Relaxed structures from a DFT study of Al on Ge's site at the 30° Shockley partial in Ge (Fd-3m)

They can include metastable forms and reference structures, such as a clean host or a free molecule. Learned potentials proposed many of the starting structures, and made any amorphous part.

The defect in the dipole's cell (AlGe575, charge +1), relaxed in r2SCAN:
576
Lattice="21.4749 -19.7064 0.976 20.3655 19.7064 -0.8394 0 0 16.0607" pbc="T T T"
Ge 12.512 9.423 -0.337
Ge 28.771 10.255 -0.283
Ge 17.222 6.145 -0.165
Ge 26.496 6.96 -0.192
Ge 19.523 9.417 -0.154
Ge 26.471 9.412 -0.202
Ge 14.852 10.232 -0.216
Ge 21.843 10.232 -0.151
Ge 14.878 12.702 -0.192
Ge 24.165 13.514 -0.15
Ge 21.944 2.861 -0.053
Ge 17.278 3.684 -0.094
Ge 24.249 3.683 -0.081
Ge 24.189 6.139 -0.138
Ge 19.544 6.956 -0.137
Ge 21.851 12.694 -0.121
Ge 17.217 13.515 -0.129
Ge 24.205 15.973 -0.08
Ge 17.28 15.978 -0.048
Ge 19.619 16.807 -0.027
Ge 19.747 -0.415 0.088
Ge 15.198 0.405 0.074
Ge 22.048 0.403 0.065
Ge 12.933 -0.428 0.154
Ge 12.969 -2.9 0.287
Ge 26.891 -2.867 0.27
Ge 29.328 -6.951 0.428
Ge 10.746 -6.301 0.459
Ge 31.662 -6.093 0.531
Ge 10.739 -3.894 0.456
Ge 31.656 -3.6 0.461
Ge 8.407 -7.02 0.58
Ge 6.14 -2.892 0.696
Ge 34.03 -2.834 0.872
Ge 6.206 -0.406 0.872
Ge 3.949 0.431 0.973
Ge 41.306 -0.427 1.113
Ge 39.023 0.415 1.177
Ge 4.233 2.889 1.205
Ge 34.263 -0.383 1.33
Ge 6.601 3.69 1.28
Ge 6.648 6.157 1.371
Ge 34.564 3.759 1.492
Ge 34.584 6.201 1.541
Ge 8.997 6.941 1.582
Ge 11.346 10.268 1.642
Ge 32.252 3.006 1.711
Ge 13.71 6.137 1.746
Ge 29.953 7.025 1.681
Ge 29.938 9.46 1.7
Ge 9.599 -0.651 1.79
Ge 11.433 2.812 1.753
Ge 13.753 3.671 1.832
Ge 27.666 6.155 1.807
Ge 16.039 6.956 1.827
Ge 16.027 9.421 1.805
Ge 25.312 10.227 1.814
Ge 25.311 12.679 1.839
Ge 18.457 2.863 1.938
Ge 25.42 2.866 1.93
Ge 20.771 3.679 1.943
Ge 27.716 3.698 1.859
Ge 20.711 6.138 1.881
Ge 23.025 6.953 1.869
Ge 23 9.41 1.854
Ge 18.355 10.235 1.85
Ge 18.373 12.698 1.882
Ge 20.698 13.517 1.896
Ge 30.085 -0.395 2.019
Ge 25.543 0.408 2.029
Ge 20.754 15.977 1.975
Ge 23.075 16.808 1.951
Ge 16.285 -0.419 2.135
Ge 23.246 -0.417 2.069
Ge 11.748 0.385 2.134
Ge 18.586 0.406 2.093
Ge 18.765 -16.817 2.198
Ge 21.085 -15.987 2.173
Ge 21.069 -3.689 2.213
Ge 16.422 -2.876 2.228
Ge 23.383 -2.873 2.218
Ge 21.141 -13.526 2.255
Ge 16.525 -12.691 2.31
Ge 23.466 -12.708 2.268
Ge 16.526 -10.239 2.337
Ge 23.484 -10.245 2.302
Ge 18.838 -9.422 2.298
Ge 25.812 -9.432 2.348
Ge 18.814 -6.965 2.284
Ge 25.801 -6.967 2.327
Ge 14.173 -6.165 2.349
Ge 21.128 -6.148 2.274
Ge 14.128 -3.709 2.293
Ge 28.086 -3.68 2.323
Ge 32.238 0.646 2.346
Ge 28.13 -6.146 2.408
Ge 9.581 -3.007 2.431
Ge 30.407 -2.821 2.401
Ge 30.492 -10.279 2.513
Ge 11.896 -9.46 2.459
Ge 11.88 -7.02 2.48
Ge 32.84 -6.953 2.572
Ge 7.253 -6.215 2.606
Ge 7.275 -3.775 2.65
Ge 35.189 -6.166 2.779
Ge 7.58 0.379 2.798
Ge 35.233 -3.697 2.863
Ge 37.603 -2.898 2.94
Ge 2.839 -0.426 2.974
Ge 0.556 0.417 3.039
Ge 37.893 -0.439 3.169
Ge 35.631 0.395 3.265
Ge 7.801 2.826 3.271
Ge 35.696 2.881 3.451
Ge 10.175 6.082 3.625
Ge 33.431 7.007 3.57
Ge 10.171 3.586 3.686
Ge 31.104 3.883 3.694
Ge 31.091 6.292 3.694
Ge 12.51 6.938 3.726
Ge 12.513 9.423 3.68
Ge 28.785 10.245 3.735
Ge 26.504 6.967 3.822
Ge 26.476 9.42 3.813
Ge 14.85 10.239 3.799
Ge 14.87 12.712 3.827
Ge 14.947 2.855 3.885
Ge 28.872 2.89 3.868
Ge 17.271 3.677 3.924
Ge 24.254 3.682 3.934
Ge 17.216 6.138 3.852
Ge 24.197 6.14 3.876
Ge 19.539 6.954 3.879
Ge 19.522 9.416 3.861
Ge 21.842 10.233 3.864
Ge 21.858 12.695 3.892
Ge 17.21 13.517 3.892
Ge 24.176 13.514 3.863
Ge 24.227 15.975 3.93
Ge 28.912 0.417 4.006
Ge 21.95 2.863 3.961
Ge 17.266 15.98 3.978
Ge 19.603 16.807 3.993
Ge 19.789 -0.413 4.092
Ge 26.643 -0.413 4.085
Ge 15.073 0.402 4.123
Ge 22.087 0.406 4.071
Ge 22.222 -16.816 4.176
Ge 17.632 -15.984 4.227
Ge 24.559 -15.986 4.195
Ge 17.594 -3.695 4.236
Ge 19.898 -2.871 4.209
Ge 12.765 -0.454 4.232
Ge 17.672 -13.525 4.3
Ge 24.622 -13.523 4.28
Ge 19.986 -12.704 4.27
Ge 26.961 -12.713 4.344
Ge 19.996 -10.243 4.303
Ge 22.316 -9.427 4.305
Ge 15.345 -6.973 4.345
Ge 22.296 -6.966 4.291
Ge 17.652 -6.151 4.293
Ge 24.618 -6.154 4.319
Ge 24.563 -3.694 4.25
Ge 12.97 -2.902 4.31
Ge 26.879 -2.863 4.291
Ge 13.067 -10.267 4.434
Ge 26.988 -10.242 4.37
Ge 15.367 -9.425 4.354
Ge 29.336 -6.947 4.443
Ge 29.327 -9.431 4.491
Ge 10.699 -6.171 4.484
Ge 31.674 -6.094 4.54
Ge 10.681 -3.708 4.489
Ge 31.685 -3.601 4.477
Ge 8.402 -7.015 4.599
Ge 6.185 -2.922 4.702
Ge 6.405 -0.456 4.819
Ge 34.076 -2.858 4.872
Ge 4.104 0.41 4.938
Ge 32.311 0.637 4.923
Ge 34.452 -0.425 5.25
Ge 41.231 -0.426 5.165
Ge 38.943 0.413 5.242
Ge 4.256 2.879 5.209
Ge 6.616 3.682 5.276
Ge 6.658 6.153 5.375
Ge 34.587 3.77 5.481
Ge 32.29 2.988 5.604
Ge 34.591 6.208 5.554
Ge 9.003 6.941 5.592
Ge 29.954 7.019 5.74
Ge 29.94 9.456 5.736
Ge 11.345 10.272 5.658
Ge 11.402 2.795 5.784
Ge 13.698 6.125 5.767
Ge 27.661 6.157 5.827
Ge 16.031 6.948 5.842
Ge 16.024 9.415 5.817
Ge 25.31 10.224 5.831
Ge 30.268 -0.365 5.936
Ge 13.736 3.653 5.853
Ge 27.709 3.702 5.874
Ge 20.713 6.139 5.894
Ge 23.027 6.953 5.882
Ge 22.999 9.41 5.868
Ge 18.354 10.23 5.864
Ge 18.376 12.694 5.894
Ge 25.305 12.675 5.861
Ge 20.702 13.515 5.907
Ge 18.462 2.864 5.951
Ge 25.415 2.868 5.952
Ge 20.774 3.68 5.957
Ge 20.761 15.976 5.981
Ge 23.085 16.809 5.955
Ge 16.322 -0.42 6.102
Ge 23.224 -0.417 6.11
Ge 18.613 0.408 6.077
Ge 25.514 0.41 6.087
Ge 18.753 -16.819 6.223
Ge 21.077 -15.985 6.196
Ge 21.068 -3.69 6.231
Ge 16.426 -2.878 6.235
Ge 23.379 -2.873 6.237
Ge 21.135 -13.524 6.273
Ge 16.531 -12.687 6.321
Ge 23.461 -12.702 6.286
Ge 23.485 -10.238 6.318
Ge 18.839 -9.42 6.315
Ge 18.813 -6.964 6.304
Ge 25.81 -6.957 6.342
Ge 21.126 -6.148 6.292
Ge 14.133 -3.713 6.314
Ge 28.107 -3.659 6.335
Ge 11.574 0.36 6.257
Ge 16.528 -10.235 6.353
Ge 11.897 -9.465 6.446
Ge 25.815 -9.424 6.365
Ge 11.885 -7.027 6.443
Ge 14.178 -6.169 6.357
Ge 28.142 -6.132 6.42
Ge 30.443 -2.802 6.406
Ge 30.494 -10.279 6.527
Ge 32.836 -6.948 6.594
Ge 7.244 -6.217 6.63
Ge 9.548 -2.996 6.58
Ge 7.252 -3.781 6.701
Ge 35.182 -6.162 6.805
Ge 35.223 -3.692 6.903
Ge 2.904 -0.423 6.928
Ge 7.393 0.418 6.922
Ge 37.584 -2.888 6.968
Ge 0.617 0.418 7.004
Ge 37.75 -0.419 7.233
Ge 9.53 -0.644 7.255
Ge 7.764 2.85 7.305
Ge 35.449 0.44 7.351
Ge 35.654 2.909 7.481
Ge 10.166 6.087 7.645
Ge 33.433 7.007 7.587
Ge 10.153 3.593 7.708
Ge 31.163 3.703 7.697
Ge 31.136 6.164 7.698
Ge 12.504 6.94 7.743
Ge 12.511 9.424 7.694
Ge 28.77 10.256 7.748
Ge 26.497 6.959 7.842
Ge 26.471 9.411 7.829
Ge 14.852 10.232 7.812
Ge 14.878 12.701 7.836
Ge 14.962 2.854 7.897
Ge 28.874 2.89 7.876
Ge 17.278 3.685 7.937
Ge 17.222 6.145 7.867
Ge 24.189 6.14 7.892
Ge 19.544 6.957 7.894
Ge 19.522 9.418 7.878
Ge 21.842 10.233 7.88
Ge 21.85 12.694 7.911
Ge 17.216 13.515 7.9
Ge 24.165 13.514 7.881
Ge 29.073 0.441 7.962
Ge 21.944 2.861 7.978
Ge 24.249 3.683 7.953
Ge 17.279 15.978 7.984
Ge 24.204 15.973 7.951
Ge 19.618 16.808 8.001
Ge 19.747 -0.415 8.119
Ge 26.765 -0.408 8.063
Ge 15.197 0.405 8.106
Ge 22.047 0.403 8.098
Ge 22.235 -16.816 8.184
Ge 17.611 -15.987 8.248
Ge 24.571 -15.988 8.199
Ge 19.891 -2.872 8.226
Ge 12.932 -0.428 8.185
Ge 17.662 -13.526 8.319
Ge 24.628 -13.525 8.288
Ge 19.98 -12.706 8.288
Ge 19.997 -10.244 8.319
Ge 22.317 -9.425 8.322
Ge 22.303 -6.963 8.305
Ge 17.641 -6.15 8.31
Ge 24.626 -6.148 8.333
Ge 17.587 -3.692 8.253
Ge 24.573 -3.686 8.262
Ge 12.969 -2.9 8.318
Ge 26.896 -2.861 8.305
Ge 26.967 -12.72 8.353
Ge 26.99 -10.247 8.383
Ge 15.362 -9.431 8.371
Ge 15.334 -6.977 8.363
Ge 13.051 -10.25 8.451
Ge 29.326 -9.431 8.505
Ge 29.331 -6.946 8.46
Ge 10.746 -6.301 8.489
Ge 10.739 -3.894 8.487
Ge 31.671 -3.592 8.505
Ge 8.407 -7.018 8.61
Ge 31.665 -6.088 8.561
Ge 6.139 -2.89 8.727
Ge 34.045 -2.829 8.904
Ge 6.205 -0.405 8.903
Ge 3.947 0.432 9.004
Ge 41.3 -0.425 9.135
Ge 39.016 0.414 9.201
Ge 4.232 2.889 9.235
Ge 6.601 3.691 9.311
Ge 34.261 -0.38 9.356
Ge 6.648 6.158 9.401
Ge 34.556 3.755 9.533
Ge 34.584 6.197 9.577
Ge 8.997 6.942 9.612
Ge 32.253 2.975 9.747
Ge 29.96 7.013 9.705
Ge 29.941 9.452 9.723
Ge 11.345 10.272 9.673
Ge 9.598 -0.651 9.822
Ge 11.433 2.812 9.784
Ge 13.709 6.138 9.777
Ge 27.67 6.149 9.836
Ge 16.026 9.423 9.835
Ge 25.313 10.226 9.845
Ge 13.753 3.671 9.863
Ge 27.725 3.692 9.901
Ge 20.712 6.138 9.911
Ge 16.038 6.958 9.858
Ge 23.026 6.953 9.901
Ge 23 9.41 9.885
Ge 18.354 10.236 9.881
Ge 18.371 12.7 9.913
Ge 25.311 12.679 9.87
Ge 20.696 13.518 9.926
Ge 30.119 -0.376 10.049
Ge 18.458 2.863 9.969
Ge 25.426 2.865 9.959
Ge 20.772 3.679 9.974
Ge 20.751 15.979 10.005
Ge 23.072 16.808 9.981
Ge 23.258 -0.415 10.094
Ge 18.586 0.406 10.124
Ge 25.561 0.407 10.057
Ge 18.761 -16.818 10.231
Ge 21.083 -15.987 10.204
Ge 21.072 -3.688 10.242
Ge 23.386 -2.872 10.248
Ge 16.285 -0.419 10.166
Ge 11.747 0.385 10.165
Ge 21.14 -13.527 10.285
Ge 16.524 -12.692 10.342
Ge 23.465 -12.708 10.298
Ge 23.485 -10.244 10.332
Ge 18.838 -9.422 10.328
Ge 18.816 -6.964 10.314
Ge 21.129 -6.148 10.303
Ge 14.128 -3.71 10.323
Ge 16.422 -2.876 10.258
Ge 16.527 -10.239 10.368
Ge 25.813 -9.43 10.378
Ge 25.804 -6.965 10.358
Ge 14.173 -6.165 10.38
Ge 28.132 -6.141 10.44
Ge 28.096 -3.674 10.356
Ge 30.415 -2.807 10.438
Ge 32.277 0.633 10.414
Ge 30.492 -10.278 10.543
Ge 11.897 -9.461 10.489
Ge 11.881 -7.022 10.509
Ge 9.58 -3.007 10.461
Ge 32.839 -6.948 10.606
Ge 7.252 -6.215 10.637
Ge 7.274 -3.775 10.681
Ge 35.19 -6.17 10.807
Ge 7.578 0.38 10.829
Ge 35.237 -3.705 10.895
Ge 37.603 -2.894 10.972
Ge 2.833 -0.425 11.004
Ge 0.547 0.416 11.067
Ge 37.896 -0.436 11.195
Ge 35.632 0.38 11.304
Ge 7.8 2.827 11.301
Ge 35.684 2.871 11.495
Ge 33.429 7.007 11.603
Ge 10.171 3.587 11.716
Ge 31.123 3.877 11.741
Ge 10.174 6.083 11.655
Ge 31.091 6.282 11.72
Ge 12.512 9.424 11.71
Ge 12.509 6.939 11.757
Ge 26.477 9.417 11.842
Ge 14.849 10.24 11.831
Ge 28.788 10.239 11.762
Ge 14.948 2.855 11.915
Ge 28.89 2.876 11.904
Ge 17.215 6.14 11.883
Ge 24.201 6.138 11.905
Ge 19.539 6.954 11.91
Ge 26.509 6.964 11.852
Ge 19.522 9.416 11.891
Ge 21.842 10.234 11.894
Ge 14.868 12.713 11.859
Ge 21.857 12.696 11.923
Ge 17.208 13.518 11.923
Ge 24.175 13.515 11.893
Ge 21.953 2.862 11.991
Ge 17.271 3.678 11.954
Ge 24.259 3.68 11.964
Ge 17.264 15.982 12.01
Ge 24.225 15.976 11.96
Ge 19.601 16.808 12.025
Ge 19.795 -0.413 12.12
Ge 26.665 -0.409 12.112
Ge 22.095 0.405 12.098
Ge 28.944 0.4 12.065
Ge 22.219 -16.817 12.206
Ge 24.557 -15.986 12.225
Ge 19.9 -2.871 12.239
Ge 15.073 0.401 12.154
Ge 17.619 -15.988 12.259
Ge 17.671 -13.527 12.332
Ge 24.621 -13.524 12.31
Ge 19.985 -12.705 12.301
Ge 19.996 -10.243 12.333
Ge 22.315 -9.428 12.335
Ge 22.297 -6.966 12.32
Ge 17.653 -6.151 12.323
Ge 24.618 -6.154 12.349
Ge 17.596 -3.694 12.266
Ge 24.567 -3.693 12.279
Ge 12.97 -2.902 12.34
Ge 26.883 -2.862 12.323
Ge 12.765 -0.454 12.263
Ge 26.96 -12.713 12.374
Ge 26.988 -10.243 12.4
Ge 15.368 -9.424 12.385
Ge 15.346 -6.972 12.375
Ge 13.068 -10.267 12.464
Ge 29.326 -9.43 12.521
Ge 29.336 -6.946 12.474
Ge 10.699 -6.173 12.514
Ge 10.681 -3.709 12.519
Ge 31.692 -3.586 12.519
Ge 8.404 -7.019 12.627
Ge 31.671 -6.082 12.572
Ge 6.183 -2.922 12.732
Ge 6.402 -0.455 12.849
Ge 34.097 -2.855 12.903
Ge 4.1 0.41 12.968
Al 32.307 0.619 12.988
Ge 41.227 -0.425 13.198
Ge 4.255 2.879 13.239
Ge 34.454 -0.437 13.282
Ge 38.938 0.411 13.275
Ge 6.615 3.682 13.306
Ge 6.657 6.152 13.405
Ge 34.561 3.782 13.514
Ge 34.599 6.214 13.585
Ge 9.002 6.941 13.622
Ge 32.281 2.968 13.666
Ge 11.344 10.273 13.688
Ge 11.402 2.795 13.813
Ge 13.698 6.125 13.796
Ge 29.956 7.016 13.768
Ge 16.024 9.416 13.848
Ge 29.941 9.453 13.765
Ge 13.736 3.653 13.883
Ge 27.716 3.697 13.901
Ge 20.714 6.138 13.923
Ge 27.664 6.153 13.858
Ge 16.031 6.949 13.873
Ge 23.028 6.952 13.91
Ge 23 9.409 13.898
Ge 18.354 10.23 13.895
Ge 25.312 10.223 13.86
Ge 18.376 12.694 13.924
Ge 25.306 12.674 13.89
Ge 20.702 13.515 13.937
Ge 30.291 -0.37 14.033
Ge 18.463 2.864 13.98
Ge 25.42 2.866 13.983
Ge 20.775 3.679 13.985
Ge 20.76 15.977 14.012
Ge 23.084 16.809 13.986
Ge 16.324 -0.42 14.131
Ge 23.229 -0.417 14.14
Ge 18.615 0.407 14.106
Ge 25.522 0.408 14.113
Ge 21.072 -15.988 14.226
Ge 18.749 -16.82 14.252
Ge 21.134 -13.527 14.304
Ge 23.458 -12.706 14.317
Ge 23.481 -10.244 14.348
Ge 18.842 -9.417 14.345
Ge 18.815 -6.961 14.334
Ge 21.128 -6.147 14.322
Ge 14.134 -3.713 14.344
Ge 21.07 -3.688 14.261
Ge 16.427 -2.878 14.264
Ge 23.382 -2.873 14.265
Ge 11.574 0.359 14.287
Ge 16.534 -12.68 14.351
Ge 16.532 -10.23 14.383
Ge 25.81 -9.432 14.396
Ge 25.802 -6.968 14.372
Ge 14.179 -6.169 14.387
Ge 28.098 -3.682 14.365
Ge 30.412 -2.806 14.439
Ge 11.897 -9.466 14.476
Ge 11.885 -7.027 14.473
Ge 28.13 -6.147 14.451
Ge 30.493 -10.279 14.557
Ge 32.834 -6.947 14.622
Ge 9.548 -2.997 14.609
Ge 7.245 -6.22 14.658
Ge 7.252 -3.783 14.73
Ge 35.18 -6.162 14.84
Ge 35.223 -3.693 14.934
Ge 37.582 -2.886 15.001
Ge 2.903 -0.423 14.96
Ge 0.615 0.417 15.037
Ge 7.393 0.417 14.952
Ge 9.529 -0.645 15.283
Ge 37.757 -0.419 15.279
Ge 7.764 2.849 15.335
Ge 35.456 0.431 15.367
Ge 35.65 2.904 15.498
Ge 33.431 7.01 15.614
Ge 10.153 3.593 15.739
Ge 31.157 3.729 15.717
Ge 10.165 6.087 15.675
Ge 31.129 6.18 15.743
Ge 12.504 6.939 15.773
Ge 14.962 2.854 15.926
Ge 28.877 2.888 15.908
Ge 29.046 0.432 15.989
Ge 26.747 -0.411 16.107
Ge 22.234 -16.816 16.213
Ge 24.571 -15.989 16.229
Ge 17.606 -15.989 16.278
Ge 17.662 -13.527 16.348
Ge 24.627 -13.527 16.318
Ge 19.98 -12.707 16.319
Ge 19.996 -10.245 16.349
Ge 22.3 -6.965 16.336
Ge 17.642 -6.15 16.34
Ge 17.587 -3.691 16.283
Ge 24.569 -3.689 16.294
Ge 19.892 -2.872 16.256
Ge 26.967 -12.722 16.384
Ge 26.988 -10.25 16.413
Ge 15.362 -9.429 16.401
Ge 22.316 -9.427 16.352
Ge 15.334 -6.976 16.394
Ge 24.623 -6.151 16.363
Ge 13.051 -10.248 16.482
Ge 29.325 -9.435 16.536
